Relaxed structures from a DFT study of Sb on Si's site at the stacking fault on (001) in TiSi2 (Fddd)

They can include metastable forms and reference structures, such as a clean host or a free molecule. Learned potentials proposed many of the starting structures, and made any amorphous part.

A guest at one site (SbSi71Ti36), relaxed in r2SCAN:
108
Lattice="7.1151 4.1322 0 -7.1573 4.1322 0 -1.1788 -2.0661 25.6527" pbc="T T T"
Si 1.162 0.674 1.021
Ti -1.198 2.066 1.024
Ti 3.559 2.066 1.024
Si -3.56 3.456 1.022
Si 1.198 3.456 1.021
Si 5.955 3.456 1.022
Si -1.239 4.806 1.021
Si 3.519 4.806 1.022
Ti 1.16 6.198 1.024
Si 0.016 1.386 3.148
Si -2.416 2.738 3.149
Si 2.342 2.738 3.149
Ti -4.78 4.127 3.146
Ti -0.023 4.128 3.145
Ti 4.735 4.127 3.146
Si -2.384 5.52 3.149
Si 2.373 5.519 3.15
Si -0.059 6.87 3.149
Ti 0.001 -0.003 5.273
Si -2.362 1.384 5.271
Si 2.397 1.383 5.271
Si -4.796 2.738 5.271
Si -0.036 2.736 5.267
Si 4.717 2.738 5.271
Ti -2.399 4.129 5.273
Ti 2.359 4.129 5.275
Si -0.003 5.516 5.271
Si -1.231 0.67 7.4
Ti -3.581 2.056 7.386
Ti 1.177 2.061 7.383
Si -1.17 3.44 7.392
Si -5.926 3.452 7.401
Si 3.589 3.451 7.404
Si -3.629 4.799 7.402
Si 1.128 4.802 7.404
Ti -1.222 6.192 7.383
Si 1.142 0.688 9.524
Ti 3.556 2.059 9.546
Si -3.54 3.431 9.532
Si 1.211 3.434 9.539
Si 5.958 3.435 9.532
Si -1.221 4.795 9.507
Si 3.509 4.813 9.542
Ti -1.197 2.06 9.55
Ti 1.166 6.196 9.551
Ti -4.808 4.1 11.619
Si -2.283 5.505 11.595
Si 0.021 1.323 11.696
Si -2.408 2.789 11.689
Si 2.333 2.819 11.688
Ti -0.016 4.122 11.67
Ti 4.74 4.127 11.674
Si 2.373 5.449 11.698
Si -0.057 6.946 11.677
Si -6.012 3.321 13.847
Si -1.213 0.744 13.856
Ti -3.583 2.051 13.884
Ti 1.152 2.088 13.899
Si -1.13 3.343 13.875
Si 3.575 3.518 13.867
Sb -3.616 4.861 13.857
Si 1.135 4.868 13.862
Ti -1.205 6.22 13.875
Ti -0.005 0.001 16.011
Si -2.348 1.383 16.024
Si -4.822 2.748 16.031
Si -0.06 2.759 16.043
Si 4.713 2.779 16.025
Ti 2.35 4.138 16.018
Si 0.01 5.516 16.021
Si 2.308 1.441 16.131
Ti -2.371 4.118 16.067
Ti -2.375 0.007 18.182
Si -4.725 1.398 18.166
Si 0.029 1.389 18.17
Si -7.188 2.745 18.163
Si -2.435 2.734 18.184
Si 2.334 2.78 18.2
Ti -4.774 4.133 18.19
Ti -0.026 4.139 18.184
Si -2.373 5.537 18.174
Si -1.158 -0.672 20.299
Si -3.595 0.681 20.302
Si 1.163 0.68 20.299
Ti -5.958 2.069 20.296
Ti -1.199 2.067 20.302
Ti 3.558 2.068 20.303
Si -3.558 3.462 20.306
Si 1.187 3.464 20.307
Si -1.24 4.815 20.301
Si -1.216 0.677 22.424
Ti -3.576 2.069 22.427
Ti 1.181 2.07 22.426
Si -5.94 3.458 22.423
Si -1.184 3.46 22.424
Si 3.575 3.46 22.425
Si -3.616 4.809 22.427
Si 1.143 4.813 22.425
Ti -1.218 6.203 22.427
Ti -0.001 -0.001 24.548
Ti -2.401 4.131 24.549
Ti 2.356 4.131 24.549
Si -2.36 1.391 24.551
Si 2.396 1.392 24.552
Si -4.796 2.742 24.551
Si -0.039 2.741 24.551
Si 4.719 2.741 24.551
Si -0.004 5.523 24.551

A guest at one site (SbSi71Ti36), relaxed in r2SCAN:
108
Lattice="7.1151 4.1322 0 -7.1573 4.1322 0 -1.1788 -2.0661 25.6527" pbc="T T T"
Si 1.159 0.674 1.027
Ti -1.201 2.065 1.03
Ti 3.557 2.065 1.03
Si -3.562 3.455 1.027
Si 1.195 3.455 1.027
Si 5.952 3.455 1.028
Si -1.241 4.805 1.027
Si 3.516 4.806 1.028
Ti 1.157 6.198 1.031
Si 0.014 1.388 3.155
Si -2.418 2.739 3.155
Si 2.34 2.739 3.155
Ti -4.782 4.128 3.152
Ti -0.025 4.129 3.151
Ti 4.733 4.129 3.152
Si -2.385 5.521 3.155
Si 2.372 5.52 3.156
Si -0.06 6.871 3.156
Ti 0.001 -0.002 5.28
Si -2.362 1.385 5.277
Si 2.396 1.385 5.276
Si -4.797 2.739 5.278
Si -0.039 2.739 5.275
Si 4.718 2.739 5.277
Ti -2.399 4.131 5.279
Ti 2.358 4.131 5.281
Si -0.004 5.517 5.277
Si -1.23 0.671 7.407
Ti -3.58 2.063 7.392
Ti 1.178 2.062 7.389
Si -5.927 3.454 7.408
Si -1.169 3.452 7.402
Si 3.589 3.456 7.407
Si -3.63 4.803 7.406
Si 1.128 4.804 7.41
Ti -1.223 6.194 7.392
Si 1.155 0.69 9.537
Ti -1.197 2.065 9.548
Ti 3.563 2.065 9.547
Si -3.549 3.438 9.542
Si 1.21 3.435 9.54
Si 5.969 3.439 9.54
Si -1.236 4.811 9.535
Si 3.511 4.82 9.544
Ti 1.163 6.197 9.555
Si 0.013 1.322 11.676
Si -2.416 2.792 11.686
Si 2.354 2.802 11.682
Ti -4.78 4.128 11.66
Ti -0.012 4.123 11.666
Ti 4.74 4.13 11.669
Si -2.352 5.488 11.66
Si 2.378 5.463 11.697
Si -0.053 6.937 11.692
Si -3.517 4.82 13.732
Si -1.215 0.745 13.845
Ti 1.146 2.095 13.818
Si -5.947 3.38 13.842
Si -1.189 3.391 13.826
Si 3.581 3.415 13.846
Si 1.142 4.878 13.849
Ti -3.58 2.07 13.874
Ti -1.217 6.204 13.868
Ti -0.018 -0.009 16.002
Si -2.345 1.387 16.013
Sb 2.408 1.38 16.011
Si -4.835 2.663 16.027
Si -0.127 2.791 15.993
Si 4.798 2.822 16.006
Ti -2.377 4.12 15.986
Ti 2.357 4.157 16.012
Si 0.009 5.51 16.007
Ti -2.376 0.005 18.178
Si -4.714 1.398 18.182
Si 0.019 1.397 18.165
Si -7.197 2.735 18.162
Si -2.439 2.741 18.162
Ti -4.784 4.093 18.232
Ti -0.026 4.137 18.18
Si -2.348 5.527 18.167
Si 2.313 2.855 18.269
Si -1.162 -0.676 20.298
Si -3.592 0.673 20.308
Si 1.151 0.683 20.311
Ti -5.959 2.07 20.301
Ti -1.205 2.064 20.299
Ti 3.556 2.059 20.305
Si -3.551 3.455 20.319
Si 1.158 3.471 20.336
Si -1.244 4.809 20.301
Si -1.221 0.673 22.427
Ti -3.58 2.064 22.434
Ti 1.176 2.066 22.438
Si -5.943 3.458 22.429
Si -1.187 3.456 22.43
Si 3.57 3.453 22.428
Si -3.623 4.806 22.434
Si 1.139 4.819 22.435
Ti -1.223 6.199 22.43
Ti -0.005 -0.002 24.553
Si -2.363 1.39 24.557
Si 2.394 1.39 24.56
Si -4.799 2.741 24.557
Si -0.043 2.74 24.558
Si 4.716 2.74 24.557
Ti -2.404 4.13 24.555
Ti 2.353 4.13 24.553
Si -0.01 5.523 24.559

A guest at one site (SbSi71Ti36), relaxed in r2SCAN:
108
Lattice="7.1151 4.1322 0 -7.1573 4.1322 0 -1.1788 -2.0661 25.6527" pbc="T T T"
Si 1.162 0.676 1.035
Ti -1.197 2.068 1.034
Ti 3.56 2.069 1.034
Si -3.56 3.458 1.033
Si 1.198 3.459 1.034
Si 5.955 3.457 1.032
Si -1.237 4.812 1.034
Si 3.519 4.808 1.032
Ti 1.16 6.2 1.036
Si 0.017 1.391 3.162
Si -2.415 2.74 3.161
Si 2.342 2.74 3.161
Ti -4.78 4.13 3.157
Ti -0.022 4.13 3.157
Ti 4.735 4.13 3.156
Si -2.384 5.522 3.16
Si 2.375 5.523 3.161
Si -0.058 6.873 3.161
Ti 0.003 0 5.286
Si -2.359 1.386 5.282
Si 2.398 1.386 5.283
Si -4.796 2.74 5.282
Si -0.038 2.741 5.283
Si 4.72 2.741 5.282
Ti -2.397 4.132 5.286
Ti 2.36 4.132 5.285
Si -0.002 5.518 5.282
Si -1.229 0.671 7.414
Ti -3.579 2.062 7.396
Ti 1.178 2.061 7.397
Si -5.925 3.455 7.413
Si -1.168 3.455 7.414
Si 3.589 3.454 7.412
Si -3.629 4.803 7.414
Si 1.128 4.803 7.413
Ti -1.222 6.194 7.396
Si 1.156 0.687 9.547
Si -3.549 3.436 9.545
Si 1.21 3.436 9.545
Si 5.967 3.435 9.545
Si -1.244 4.82 9.546
Si 3.515 4.817 9.542
Ti -1.195 2.064 9.557
Ti 3.563 2.064 9.557
Ti 1.163 6.196 9.556
Si 0.02 1.329 11.693
Si -2.415 2.799 11.689
Si 2.345 2.797 11.692
Ti -4.774 4.129 11.669
Ti -0.018 4.126 11.665
Ti 4.737 4.125 11.666
Si -2.381 5.46 11.694
Si 2.387 5.467 11.683
Si -0.053 6.929 11.691
Si -1.228 0.745 13.824
Si -5.936 3.391 13.836
Si -1.191 3.404 13.835
Si 3.571 3.396 13.842
Si -3.614 4.873 13.843
Si 1.172 4.859 13.805
Ti -3.578 2.071 13.868
Ti 1.177 2.064 13.868
Ti -1.223 6.208 13.861
Ti 0 0.041 15.932
Si 0.018 5.395 15.894
Si -2.347 1.378 15.997
Si 2.413 1.384 16
Si -4.8 2.761 15.994
Si -0.065 2.753 15.981
Si 4.683 2.762 15.991
Ti -2.404 4.131 15.988
Ti 2.357 4.132 15.985
Si 0.05 1.482 18.134
Sb -7.196 2.736 18.146
Si -2.435 2.735 18.148
Ti -2.403 0.015 18.181
Si -4.647 1.37 18.165
Si 2.32 2.743 18.151
Ti -4.766 4.144 18.168
Ti -0.025 4.108 18.156
Si -2.468 5.469 18.151
Si -3.61 0.672 20.318
Si 1.161 0.689 20.3
Ti -5.925 2.052 20.349
Ti -1.202 2.07 20.298
Ti 3.552 2.067 20.296
Si -3.552 3.463 20.296
Si 1.2 3.465 20.297
Si -1.252 4.794 20.304
Si -1.253 -0.607 20.404
Ti -3.582 2.07 22.434
Ti 1.182 2.071 22.432
Si -5.942 3.468 22.438
Si -1.181 3.46 22.429
Si 3.575 3.452 22.436
Si -3.617 4.809 22.426
Si 1.136 4.799 22.447
Ti -1.216 6.197 22.44
Si -1.211 0.715 22.465
Ti 0.001 0.001 24.564
Si -2.371 1.398 24.568
Si 2.399 1.394 24.56
Si -4.797 2.744 24.562
Si -0.036 2.744 24.562
Si 4.722 2.742 24.561
Ti -2.4 4.134 24.556
Ti 2.359 4.132 24.561
Si 0 5.527 24.567

A guest at one site (SbSi71Ti36), relaxed in r2SCAN:
108
Lattice="7.1151 4.1322 0 -7.1573 4.1322 0 -1.1788 -2.0661 25.6527" pbc="T T T"
Si 1.161 0.675 1.035
Ti -1.197 2.068 1.04
Ti 3.562 2.063 1.047
Si 1.198 3.449 1.044
Si -3.558 3.458 1.037
Si 5.953 3.465 1.047
Ti 1.153 6.2 1.041
Si -1.244 4.797 1.055
Si 3.524 4.847 1.073
Si 0.018 1.391 3.169
Si -2.414 2.741 3.171
Si 2.345 2.74 3.17
Ti -4.779 4.131 3.163
Ti -0.021 4.129 3.169
Ti 4.737 4.131 3.172
Si -2.381 5.525 3.176
Si 2.363 5.528 3.177
Si -0.059 6.874 3.171
Ti 0.002 0.001 5.296
Si -2.359 1.387 5.294
Si 2.398 1.386 5.293
Si -4.795 2.745 5.295
Si -0.039 2.741 5.293
Si 4.719 2.741 5.296
Ti -2.397 4.132 5.298
Ti 2.36 4.132 5.296
Si -0.003 5.519 5.294
Si -1.229 0.671 7.425
Ti -3.58 2.062 7.407
Ti 1.178 2.062 7.407
Si -5.927 3.455 7.424
Si -1.168 3.456 7.425
Si 3.588 3.456 7.426
Si -3.629 4.804 7.425
Si 1.129 4.803 7.425
Ti -1.222 6.194 7.407
Si 1.156 0.688 9.557
Ti -1.195 2.064 9.568
Ti 3.563 2.064 9.569
Si -3.549 3.436 9.557
Si 1.209 3.436 9.557
Si 5.967 3.436 9.557
Si -1.244 4.82 9.558
Si 3.514 4.82 9.558
Ti 1.163 6.196 9.569
Si 0.02 1.33 11.704
Si -2.412 2.8 11.703
Si 2.346 2.8 11.702
Ti -4.775 4.128 11.679
Ti -0.017 4.128 11.679
Ti 4.74 4.128 11.679
Si -2.38 5.462 11.705
Si 2.377 5.462 11.706
Si -0.054 6.932 11.703
Si -1.212 0.737 13.846
Si -5.943 3.4 13.85
Si -1.184 3.398 13.849
Si 3.573 3.399 13.849
Si -3.616 4.87 13.845
Si 1.141 4.871 13.847
Ti -3.579 2.071 13.875
Ti 1.178 2.072 13.873
Ti -1.221 6.203 13.875
Ti -0.001 0.003 15.987
Si -2.353 1.367 15.989
Si 2.407 1.379 15.989
Si -4.805 2.766 15.996
Si -0.047 2.765 15.995
Si 4.709 2.763 15.996
Ti -2.4 4.136 15.978
Ti 2.356 4.137 15.981
Si 0.007 5.512 15.997
Ti -2.379 -0.001 18.15
Si -4.732 1.4 18.125
Si 0.031 1.397 18.133
Si -7.187 2.743 18.136
Si -2.393 2.729 18.095
Si 2.314 2.745 18.114
Ti -4.779 4.143 18.143
Si -2.362 5.522 18.123
Ti -0.018 4.138 18.152
Ti 3.56 2.106 20.214
Si -3.547 3.342 20.164
Si -1.153 -0.669 20.274
Si -3.612 0.674 20.253
Si 1.137 0.678 20.266
Ti -5.961 2.063 20.27
Ti -1.199 2.065 20.269
Si 1.204 3.458 20.273
Si -1.231 4.809 20.27
Si -1.227 0.674 22.414
Ti -3.581 2.042 22.404
Ti 1.155 2.079 22.429
Si -6.034 3.405 22.412
Si -1.1 3.432 22.429
Si 3.592 3.544 22.396
Sb -3.634 4.8 22.412
Si 1.134 4.801 22.411
Ti -1.208 6.207 22.416
Ti -0.006 -0.001 24.555
Si -2.359 1.398 24.558
Si -4.81 2.723 24.564
Si -0.051 2.733 24.578
Si 4.719 2.751 24.561
Ti -2.365 4.115 24.608
Ti 2.356 4.135 24.556
Si 0.005 5.528 24.557
Si 2.302 1.46 24.666

A guest at one site (SbSi71Ti36), relaxed in r2SCAN:
108
Lattice="7.1151 4.1322 0 -7.1573 4.1322 0 -1.1788 -2.0661 25.6527" pbc="T T T"
Si 1.153 0.67 1.032
Ti -1.196 2.07 1.037
Si 1.189 3.46 1.036
Si 5.977 3.459 1.04
Si -1.245 4.808 1.033
Ti 1.157 6.201 1.038
Ti 3.555 2.027 1.09
Si -3.546 3.463 1.054
Si 3.505 4.924 1.143
Si 0.016 1.39 3.169
Si -2.411 2.735 3.178
Si 2.335 2.745 3.18
Ti -4.779 4.134 3.168
Ti -0.025 4.128 3.166
Ti 4.736 4.124 3.174
Si -2.373 5.52 3.19
Si 2.336 5.536 3.207
Si -0.061 6.87 3.171
Ti -0.002 -0.002 5.298
Si -2.363 1.381 5.298
Si 2.395 1.386 5.298
Si -0.043 2.738 5.296
Si 4.713 2.738 5.304
Si -4.798 2.752 5.305
Ti -2.4 4.128 5.304
Ti 2.356 4.13 5.307
Si -0.006 5.515 5.299
Si -1.231 0.669 7.43
Ti -3.582 2.06 7.411
Ti 1.175 2.061 7.411
Si -5.933 3.455 7.431
Si -1.17 3.454 7.43
Si 3.586 3.454 7.433
Si -3.632 4.803 7.431
Si 1.124 4.802 7.431
Ti -1.224 6.192 7.413
Si 1.153 0.687 9.562
Ti -1.198 2.062 9.574
Ti 3.56 2.062 9.574
Si -3.551 3.434 9.562
Si 1.206 3.434 9.562
Si 5.963 3.434 9.562
Si -1.247 4.818 9.563
Si 3.511 4.819 9.564
Ti 1.16 6.195 9.574
Si 0.017 1.328 11.71
Si -2.414 2.799 11.708
Si 2.343 2.798 11.708
Ti -4.778 4.127 11.683
Ti -0.02 4.127 11.684
Ti 4.737 4.127 11.685
Si -2.383 5.46 11.71
Si 2.374 5.46 11.71
Si -0.057 6.931 11.708
Si -1.217 0.736 13.853
Ti -3.581 2.069 13.879
Ti 1.176 2.07 13.878
Si -5.945 3.398 13.854
Si -1.188 3.399 13.855
Si 3.57 3.398 13.855
Si -3.618 4.868 13.851
Si 1.139 4.868 13.852
Ti -1.224 6.202 13.879
Ti -0.004 0.001 15.99
Si -2.356 1.373 15.998
Si 2.402 1.378 15.997
Si -4.808 2.762 15.999
Si -0.05 2.762 16
Si 4.707 2.764 16.001
Ti -2.404 4.134 15.99
Ti 2.353 4.134 15.988
Si 0.003 5.511 15.999
Si -4.729 1.395 18.132
Si 0.03 1.394 18.133
Si -7.191 2.742 18.135
Si -2.42 2.738 18.126
Si 2.324 2.741 18.127
Ti -4.779 4.136 18.145
Ti -0.022 4.137 18.149
Si -2.374 5.528 18.133
Ti -2.379 0.003 18.154
Si -3.566 3.418 20.233
Si -1.16 -0.673 20.272
Si -3.599 0.679 20.27
Si 1.162 0.673 20.26
Ti -5.96 2.066 20.267
Ti -1.195 2.067 20.265
Ti 3.552 2.072 20.258
Si 1.202 3.469 20.251
Si -1.24 4.821 20.263
Si -3.521 4.741 22.291
Si -1.225 0.672 22.401
Ti -3.576 2.066 22.403
Ti 1.144 2.086 22.351
Si -5.942 3.451 22.397
Si -1.171 3.468 22.38
Si 3.587 3.478 22.394
Si 1.139 4.804 22.4
Ti -1.215 6.202 22.405
Ti -0.013 -0.007 24.543
Si -2.354 1.399 24.547
Sb 2.413 1.401 24.546
Si -0.121 2.769 24.53
Si 4.812 2.797 24.546
Ti -2.376 4.121 24.53
Si 0.006 5.526 24.545
Si -4.815 2.657 24.562
Ti 2.36 4.159 24.556
